Relaxed structures from a DFT study of the aqueous cleavage of the Si-F bond of Si(OSiH3)2(OH)-F (a cluster model of fluorinated SiO2) by water (helped by HF); 3 further explicit waters

They can include metastable forms and fragments. Learned potentials proposed many of the starting structures.

The reactants' complex (2 F, 16 H, 7 O and 3 Si atoms, singlet), relaxed in B3LYP-D4 in a continuum of water:
28
pbc="F F F"
O -1.265 1.27 0.599
Si 0.137 0.953 1.325
O 1.38 0.962 0.277
Si 2.721 1.847 -0.175
O 0.04 -0.443 2.104
Si 0.621 -1.929 2.537
F 0.444 2.096 2.415
O -2.99 -0.894 0.294
F -0.354 0.394 -3.281
O -1.052 -2.61 -0.56
O -1.318 2.4 -1.736
O 0.741 -1.042 -1.721
H -1.281 1.748 -0.295
H 3.727 1.789 0.908
H 3.239 1.223 -1.409
H 2.315 3.249 -0.424
H 1.556 -2.415 1.498
H 1.329 -1.797 3.831
H -0.528 -2.848 2.68
H -3.359 -1.127 1.159
H -2.448 -0.089 0.456
H 0.121 -0.246 -2.6
H -1.798 -2.039 -0.242
H -1.453 -3.227 -1.19
H -0.954 1.727 -2.357
H -0.717 3.159 -1.801
H 0.067 -1.646 -1.284
H 1.077 -0.462 -1.01

The products' complex (2 F, 16 H, 7 O and 3 Si atoms, singlet), relaxed in B3LYP-D4 in a continuum of water:
28
pbc="F F F"
O -0.933 -1.134 -0.88
Si -1.165 0.123 0.122
O -0.825 -0.221 1.67
Si -0.094 -1.152 2.813
O -2.73 0.526 0.002
Si -4.113 0.913 0.814
F 3.042 -0.712 0.728
O -0.196 1.391 -0.258
F 0.296 1.839 -2.828
O 1.801 0.066 -3.395
O 1.659 -1.702 -1.372
O 2.184 1.518 1.005
H 0.002 -1.409 -1.067
H 0.993 -0.374 3.45
H 0.46 -2.377 2.189
H -1.105 -1.52 3.832
H -4.407 -0.125 1.831
H -5.212 0.977 -0.176
H -3.956 2.228 1.479
H 2.029 1.726 1.941
H -0.06 1.615 -1.21
H 0.939 1.064 -3.092
H 1.78 -0.626 -2.676
H 1.529 -0.386 -4.21
H 2.203 -1.409 -0.605
H 1.913 -2.621 -1.549
H 2.678 0.242 0.873
H 1.29 1.538 0.57

An intermediate (2 F, 16 H, 7 O and 3 Si atoms, singlet), relaxed in B3LYP-D4 in a continuum of water:
28
pbc="F F F"
O 0.431 1.136 0.929
Si 1.027 -0.202 0.12
O 1.128 -1.64 0.922
Si 2.291 -2.439 1.774
O 1.28 -0.119 -1.509
Si 2.545 0.252 -2.497
F 2.647 0.223 0.487
O -2.029 0.966 -2.001
F -3.486 1.439 1.837
O -2.323 -1.02 1.752
O -1.876 2.398 0.36
O -0.739 -0.664 -0.286
H 1.115 1.698 1.325
H 1.69 -3.713 2.234
H 2.725 -1.651 2.954
H 3.466 -2.735 0.92
H 3.667 -0.699 -2.307
H 3.025 1.634 -2.254
H 2.05 0.148 -3.89
H -2.876 0.652 -2.357
H -1.006 1.987 0.613
H -2.982 -1.718 1.612
H -1.366 -0.82 0.494
H -2.839 -0.189 1.851
H -2.79 1.879 1.182
H -2.045 2.035 -0.541
H -1.212 -0.098 -0.953
H -1.516 1.259 -2.771

An intermediate (2 F, 16 H, 7 O and 3 Si atoms, singlet), relaxed in B3LYP-D4 in a continuum of water:
28
pbc="F F F"
O 0.291 -1.585 0.173
Si 0.136 -0.215 1.144
O -1.314 0.116 1.894
Si -2.051 -0.262 3.314
O -0.388 0.706 -0.273
Si -1.914 1.296 -0.533
F 0.659 -1.147 2.516
O -0.61 -1.998 -2.24
F 0.982 -0.957 -3.637
O 1.451 0.817 1.346
O 3.288 1.191 -0.635
O 1.25 1.121 -2.15
H 0.593 -2.376 0.643
H -1.285 0.254 4.474
H -3.386 0.384 3.292
H -2.229 -1.728 3.457
H -2.947 0.235 -0.481
H -2.268 2.391 0.4
H -1.887 1.852 -1.911
H -0.656 -2.958 -2.38
H 0.251 -1.474 -3.018
H 0.556 0.94 -1.392
H -0.291 -1.86 -1.293
H 1.978 0.589 2.127
H 3.701 2.067 -0.57
H 2.704 1.108 0.161
H 1.23 0.33 -2.767
H 2.158 1.161 -1.662
